Relaxed structures: InAs0.0625P0.9375/In0.625Ga0.375As0.875P0.125 on InP(001)

Each layer is strained to the substrate's lattice, and an alloy is one quasirandom cell.

A superlattice of the two layers (As24Ga9In39P24), relaxed in r2SCAN:
96
Lattice="8.3226 0 0 0 8.3226 0 0 0 35.4614" pbc="T T T"
In 4.152 4.184 0.746
In 4.193 8.3 0.71
In 8.292 8.304 0.72
In 0.012 4.181 0.756
P 2.084 4.18 2.238
P 6.24 4.164 2.211
As 2.084 8.305 2.239
P 6.24 8.321 2.217
In 2.081 2.121 3.731
In 6.241 2.083 3.692
In 6.242 6.24 3.698
In 2.081 6.202 3.765
P 4.171 2.086 5.182
P 8.313 2.086 5.182
P 4.178 6.236 5.196
P 8.306 6.236 5.197
In 4.163 0.002 6.652
In 8.32 0.003 6.654
In 4.169 4.158 6.661
In 8.315 4.158 6.663
P 2.081 0 8.123
P 6.241 0.001 8.126
P 2.081 4.161 8.124
P 6.241 4.16 8.126
In 2.082 2.08 9.597
In 6.24 2.086 9.587
In 2.082 6.242 9.598
In 6.24 6.236 9.588
P 4.169 2.089 11.061
P 8.315 2.089 11.055
P 4.168 6.232 11.066
P 8.316 6.232 11.06
In 4.205 0.003 12.514
In 8.279 0.003 12.505
In 8.318 4.157 12.543
In 4.166 4.158 12.552
As 2.076 0.011 14.014
P 6.247 0.004 14.029
P 2.076 4.149 14.012
P 6.247 4.157 14.028
In 2.074 2.12 15.544
In 6.249 2.081 15.511
In 2.073 6.201 15.5
In 6.25 6.241 15.495
P 4.154 6.238 16.947
P 4.17 2.084 16.986
P 8.314 2.085 17.019
P 0.009 6.237 16.982
In 4.151 4.178 18.43
In 4.14 8.305 18.429
In 0.013 4.177 18.479
In 0.024 8.306 18.475
As 6.218 4.25 19.997
As 6.219 8.236 19.998
As 2.108 0.007 20.075
As 2.109 4.157 20.055
Ga 2.124 2.093 21.434
Ga 2.114 6.234 21.41
Ga 6.195 6.237 21.411
In 6.195 2.086 21.458
As 8.318 6.226 22.68
As 0.112 2.103 22.805
As 4.15 6.229 22.855
As 4.045 2.099 22.978
In 0.031 4.207 24.327
Ga 4.123 4.203 24.334
In 0.038 8.284 24.257
Ga 4.117 8.288 24.257
As 6.14 0.002 25.638
P 6.136 4.166 25.634
P 2.181 4.269 25.747
As 2.179 8.215 25.759
In 2.122 2.126 27.167
In 6.196 2.128 27.158
Ga 2.133 6.188 27.152
In 6.206 6.201 27.159
As 0.118 6.223 28.558
As 8.32 2.092 28.683
As 4.054 6.224 28.653
As 4.16 2.091 28.779
In 0.051 4.201 30.221
In 0.048 8.277 30.194
In 4.117 4.201 30.285
In 4.12 8.277 30.258
As 6.262 4.28 31.749
As 6.262 8.204 31.744
As 2.065 4.162 31.898
As 2.066 8.32 31.878
Ga 2.072 2.077 33.244
In 6.249 2.085 33.172
Ga 2.069 6.245 33.243
Ga 6.253 6.237 33.204
As 4.085 2.088 34.644
As 4.175 6.234 34.567
As 8.309 6.234 34.589
As 0.077 2.088 34.66
